Relaxed structures: Im-3m Na(100) on I4/mcm V5Si3(100)

5 cells of Na(100) on 2 of V5Si3(100), with [012] along [010]; the film is strained by +0.3% and −0.1% in the plane and +0.4% along its normal. The learned potential PET-MAD placed the film on the substrate, for up to three pairs of terminations. DFT then relaxed up to 6 Å on each side of the interface, with the rest of the substrate held and the rest of the film rigid, and the same atoms of each slab alone.

The interface (Na30Si36V60), relaxed in r2SCAN+rVV10:
126
Lattice="0 9.3401 0 -9.3808 0 0 0 0 38.4" pbc="T T F"
V -4.69 3.892 6.789
V 0.001 3.892 6.789
V -7.035 5.445 6.786
V -2.345 5.445 6.786
V -7.034 0.636 7.188
V -2.344 0.636 7.188
V -4.69 8.696 7.191
V 0.001 8.696 7.191
Si -7.033 3.059 7.469
Si -2.342 3.059 7.469
Si -4.691 6.279 7.469
Si -0.001 6.279 7.469
V -9.38 2.046 8.306
V -4.689 2.046 8.306
V -7.036 7.297 8.305
V -2.346 7.297 8.305
V -8.207 4.67 9.029
V -5.862 4.669 9.033
V -3.517 4.67 9.029
V -1.172 4.669 9.033
Si -8.206 0.002 9.18
Si -5.861 0 9.181
Si -3.516 0.002 9.18
Si -1.171 0 9.181
V -7.032 2.131 9.816
V -2.341 2.131 9.816
V -4.69 7.21 9.814
V 0.001 7.21 9.814
Si -9.378 3.126 10.604
Si -4.688 3.126 10.604
Si -7.036 6.217 10.603
Si -2.346 6.217 10.603
V -9.378 0.717 11.233
V -4.688 0.717 11.233
V -7.034 8.625 11.233
V -2.344 8.625 11.233
V -7.034 3.965 11.66
V -2.344 3.965 11.66
V -4.69 5.38 11.662
V 0.001 5.38 11.662
Si -7.036 1.551 12.202
Si -2.345 1.551 12.202
Si -4.69 7.789 12.202
Si 0 7.789 12.202
V -4.69 2.571 13.058
V 0 2.571 13.058
V -7.036 6.769 13.058
V -2.345 6.769 13.058
V -8.208 0 13.753
V -5.863 0 13.753
V -3.518 0 13.753
V -1.173 0 13.753
Si -8.208 4.67 13.753
Si -5.863 4.67 13.753
Si -3.518 4.67 13.753
Si -1.173 4.67 13.753
V -7.036 2.571 14.448
V -2.345 2.571 14.448
V -4.69 6.769 14.448
V 0 6.769 14.448
Si -4.691 1.533 15.284
Si 0 1.534 15.289
Si -7.033 7.807 15.288
Si -2.348 7.806 15.295
V -4.69 3.96 15.855
V 0 3.958 15.854
V -7.035 5.383 15.853
V -2.348 5.382 15.856
V -7.019 0.682 16.383
V -2.362 0.68 16.391
V -4.688 8.671 16.411
V -0.002 8.655 16.372
Si -7.035 3.133 16.866
Si -2.345 3.133 16.868
Si -4.69 6.213 16.869
Si -0.003 6.203 16.866
V -4.686 2.01 17.645
V -0.002 2.04 17.657
V -7.033 7.331 17.659
V -2.346 7.324 17.677
V -5.87 4.679 18.445
V -3.514 4.678 18.443
Si -8.217 0.016 18.549
V -8.215 4.659 18.455
V -1.17 4.663 18.46
Si -5.864 0.012 18.637
Si -1.165 0.015 18.559
Si -3.511 0.004 18.653
V -7.036 2.183 19.075
V -2.348 2.175 19.076
V -9.38 7.173 19.056
V -4.694 7.171 19.078
Si 0 2.888 19.943
Si -4.704 2.954 19.864
Si -7.04 6.394 19.9
Si -2.357 6.384 19.937
Na -7.455 9.029 21.236
Na -1.589 8.894 21.334
Na -9.291 5.47 21.538
Na -4.503 0.635 21.601
Na -2.575 3.825 21.592
Na -6.784 3.628 21.815
Na -4.882 6.202 21.923
Na -0.189 2.068 22.961
Na -2.155 6.501 23.741
Na -8.199 7.739 23.948
Na -6.796 1.443 25.126
Na -3.487 3.38 25.082
Na -8.836 4.764 25.308
Na -5.16 7.125 25.408
Na -1.684 9.338 25.359
Na -4.267 0.548 27.409
Na -0.515 2.417 27.409
Na -6.144 4.285 27.409
Na -2.391 6.153 27.409
Na -8.02 8.021 27.409
Na -7.09 1.472 29.492
Na -3.338 3.34 29.492
Na -8.966 5.208 29.492
Na -5.214 7.076 29.492
Na -1.462 8.944 29.492
Na -4.275 0.54 31.605
Na -0.523 2.409 31.605
Na -6.151 4.277 31.605
Na -2.399 6.144 31.605
Na -8.027 8.012 31.605

The strained slab of Im-3m Na(100) alone (Na30), relaxed in r2SCAN+rVV10:
30
Lattice="0 9.3401 0 -9.3808 0 0 0 0 24" pbc="T T F"
Na -1.486 8.957 6.747
Na -7.112 1.501 6.761
Na -3.371 3.365 6.753
Na -8.993 5.224 6.759
Na -5.25 7.106 6.75
Na -4.297 0.561 8.907
Na -0.556 2.424 8.902
Na -6.182 4.304 8.913
Na -2.435 6.165 8.905
Na -8.054 8.037 8.905
Na -7.119 1.497 10.968
Na -3.365 3.363 10.969
Na -8.998 5.23 10.968
Na -5.245 7.102 10.974
Na -1.484 8.965 10.971
Na -4.302 0.564 13.057
Na -0.549 2.432 13.057
Na -6.178 4.3 13.057
Na -2.426 6.168 13.057
Na -8.054 8.036 13.057
Na -7.125 1.487 15.14
Na -3.372 3.355 15.14
Na -9.001 5.223 15.14
Na -5.249 7.091 15.14
Na -1.496 8.959 15.14
Na -4.31 0.556 17.253
Na -0.557 2.424 17.253
Na -6.186 4.292 17.253
Na -2.433 6.16 17.253
Na -8.062 8.028 17.253

The interface (Na30Si36V60), relaxed in r2SCAN+rVV10:
126
Lattice="0 9.3401 0 -9.3808 0 0 0 0 40.32" pbc="T T F"
V -9.378 3.94 7.373
V -4.687 3.94 7.373
V -7.031 5.403 7.367
V -2.341 5.403 7.367
Si -7.031 2.988 8.03
Si -2.34 2.988 8.03
Si -9.377 6.354 8.027
Si -4.687 6.354 8.027
V -9.376 2.198 8.941
V -4.685 2.198 8.941
V -7.033 7.14 8.941
V -2.342 7.14 8.941
Si -8.205 0.001 9.435
Si -3.515 0.001 9.435
Si -5.859 9.338 9.432
Si -1.169 9.338 9.432
V -8.206 4.673 9.619
V -5.859 4.67 9.621
V -3.516 4.673 9.619
V -1.168 4.67 9.621
V -7.03 2.067 10.344
V -2.339 2.067 10.344
V -9.374 7.272 10.343
V -4.684 7.272 10.343
Si -9.377 3.128 11.184
Si -4.686 3.128 11.184
Si -7.031 6.215 11.184
Si -2.341 6.215 11.184
V -9.38 0.673 11.634
V -4.689 0.673 11.634
V -7.034 8.67 11.634
V -2.343 8.67 11.634
V -7.033 3.961 12.197
V -2.342 3.961 12.197
V -9.378 5.383 12.199
V -4.688 5.383 12.199
Si -7.039 1.536 12.73
Si -2.349 1.536 12.73
Si -4.692 7.804 12.73
Si -0.002 7.804 12.73
V -4.69 2.571 13.575
V 0 2.571 13.575
V -7.036 6.769 13.575
V -2.345 6.769 13.575
V -8.208 0 14.271
V -5.863 0 14.271
V -3.518 0 14.271
V -1.173 0 14.271
Si -8.208 4.67 14.271
Si -5.863 4.67 14.271
Si -3.518 4.67 14.271
Si -1.173 4.67 14.271
V -7.036 2.571 14.966
V -2.345 2.571 14.966
V -4.69 6.769 14.966
V 0 6.769 14.966
Si -4.69 1.536 15.829
Si -0.003 1.537 15.836
Si -7.034 7.806 15.821
Si -2.345 7.801 15.835
V -7.037 5.373 16.349
V -4.687 3.969 16.351
V -0.004 3.97 16.355
V -2.344 5.365 16.356
V -7.041 0.679 16.904
V -2.345 0.666 16.928
V -4.675 8.664 16.911
V -0.009 8.666 16.919
Si -7.038 3.124 17.359
Si -2.341 3.111 17.374
Si -4.682 6.218 17.363
Si -0.007 6.217 17.372
V -9.376 2.075 18.245
V -4.69 2.069 18.229
V -7.038 7.266 18.204
V -2.343 7.275 18.246
V -8.206 4.672 18.908
V -5.864 4.672 18.897
V -3.519 4.66 18.903
V -1.169 4.657 18.913
Si -1.163 0.009 19.149
Si -8.201 9.331 19.108
Si -5.871 9.329 19.077
Si -3.521 0.005 19.151
V -7.033 2.186 19.588
V -2.345 2.19 19.636
V -4.681 7.155 19.6
V -0.007 7.151 19.616
Si -9.375 3.084 20.548
Si -4.697 3.062 20.508
Si -2.347 6.223 20.513
Si -7.034 6.323 20.472
V -7.036 3.984 21.248
V -2.351 3.912 21.34
V -9.377 5.441 21.326
V -4.678 5.395 21.263
Na -5.215 0.39 21.792
Na -8.571 0.488 21.942
Na -2.265 8.719 21.852
Na -6.633 6.606 23.32
Na -5.178 3.232 23.664
Na -8.751 3.631 23.88
Na -2.893 5.852 23.979
Na -2.086 1.797 24.274
Na -0.002 7.527 24.603
Na -5.24 9.179 25.154
Na -8.226 1.024 26.571
Na -6.283 6.176 26.738
Na -0.754 4.634 26.865
Na -2.454 8.386 26.909
Na -4.319 2.828 26.971
Na -1.585 1.811 28.868
Na -7.213 3.679 28.868
Na -3.461 5.547 28.868
Na -9.09 7.415 28.868
Na -5.337 9.283 28.868
Na -8.16 0.867 30.952
Na -4.408 2.734 30.952
Na -0.656 4.603 30.952
Na -6.284 6.471 30.952
Na -2.532 8.339 30.952
Na -1.593 1.803 33.064
Na -7.221 3.671 33.064
Na -3.469 5.539 33.064
Na -9.098 7.407 33.064
Na -5.345 9.275 33.064

The interface (Na30Si36V60), relaxed in r2SCAN+rVV10:
126
Lattice="0 9.3401 0 -9.3808 0 0 0 0 38.4" pbc="T T F"
Si -7.03 1.678 6.693
Si -2.34 1.678 6.693
Si -9.377 7.668 6.698
Si -4.687 7.668 6.698
V -9.375 2.461 7.417
V -4.685 2.461 7.417
V -7.03 6.878 7.42
V -2.339 6.878 7.42
Si -8.203 4.669 7.954
Si -5.858 4.669 7.957
Si -3.512 4.669 7.954
Si -1.167 4.669 7.957
V -8.2 0.002 8.127
V -5.862 0.002 8.128
V -3.51 0.002 8.127
V -1.172 0.002 8.128
V -7.031 2.645 8.912
V -2.341 2.645 8.912
V -9.376 6.693 8.91
V -4.686 6.693 8.91
Si -9.378 1.549 9.677
Si -4.687 1.549 9.677
Si -7.032 7.793 9.678
Si -2.342 7.793 9.678
V -9.379 3.999 10.154
V -4.688 3.999 10.154
V -7.034 5.343 10.154
V -2.344 5.343 10.154
V -7.034 0.714 10.702
V -2.343 0.714 10.702
V -9.378 8.63 10.701
V -4.688 8.63 10.701
Si -7.037 3.137 11.263
Si -2.347 3.137 11.263
Si -4.694 6.204 11.262
Si -0.003 6.204 11.262
V -4.69 2.099 12.089
V 0 2.099 12.089
V -7.036 7.241 12.089
V -2.345 7.241 12.089
Si -8.208 0 12.784
Si -5.863 0 12.784
Si -3.518 0 12.784
Si -1.173 0 12.784
V -8.208 4.67 12.784
V -5.863 4.67 12.784
V -3.518 4.67 12.784
V -1.173 4.67 12.784
V -7.036 2.099 13.479
V -2.345 2.099 13.479
V -4.69 7.241 13.479
V 0 7.241 13.479
Si -4.69 3.119 14.336
Si 0 3.119 14.336
Si -7.036 6.221 14.336
Si -2.345 6.221 14.336
V -4.69 0.696 14.878
V 0 0.697 14.878
V -7.036 8.644 14.878
V -2.346 8.644 14.879
V -7.037 3.974 15.332
V -2.346 3.971 15.328
V -9.379 5.368 15.331
V -4.69 5.368 15.329
Si -7.034 1.562 15.934
Si -2.344 1.56 15.937
Si -4.691 7.779 15.935
Si -0.002 7.781 15.935
V -9.379 2.542 16.741
V -4.691 2.54 16.741
V -7.037 6.799 16.739
V -2.345 6.801 16.742
Si -8.207 4.671 17.405
Si -5.864 4.672 17.397
Si -3.519 4.67 17.394
Si -1.172 4.67 17.394
V -8.209 0.004 17.467
V -5.861 0.002 17.468
V -1.173 0.001 17.474
V -3.517 9.337 17.47
V -7.032 2.629 18.247
V -0.002 6.712 18.246
V -2.345 2.631 18.251
V -4.691 6.711 18.252
Si -9.379 1.588 19.095
Si -4.683 1.581 19.089
Si -7.038 7.761 19.082
Si -2.348 7.753 19.097
V -4.69 3.985 19.386
V -0.012 3.992 19.395
V -2.348 5.347 19.385
V -7.023 5.359 19.398
V -7.026 0.737 19.783
V -2.344 0.729 19.796
V -4.69 8.606 19.798
V -0.004 8.609 19.781
Na -7.133 3.334 21.622
Na -0.022 6.058 21.618
Na -2.326 3.348 21.673
Na -4.591 5.909 21.707
Na -6.979 8.123 22.214
Na -9.353 1.1 22.303
Na -4.691 1.362 22.311
Na -2.435 8.11 22.375
Na -0.376 4.081 24.274
Na -6.669 5.324 24.273
Na -7.066 2.051 25.213
Na -9.344 7.407 25.185
Na -3.516 4.743 25.343
Na -5.126 8.346 25.345
Na -1.96 1.117 25.359
Na -8.219 0.067 27.598
Na -4.467 1.934 27.598
Na -0.715 3.802 27.598
Na -6.343 5.67 27.598
Na -2.591 7.538 27.598
Na -1.661 0.99 29.682
Na -7.29 2.858 29.682
Na -3.538 4.726 29.682
Na -9.166 6.594 29.682
Na -5.414 8.462 29.682
Na -8.227 0.058 31.794
Na -4.475 1.926 31.794
Na -0.722 3.794 31.794
Na -6.351 5.662 31.794
Na -2.599 7.53 31.794
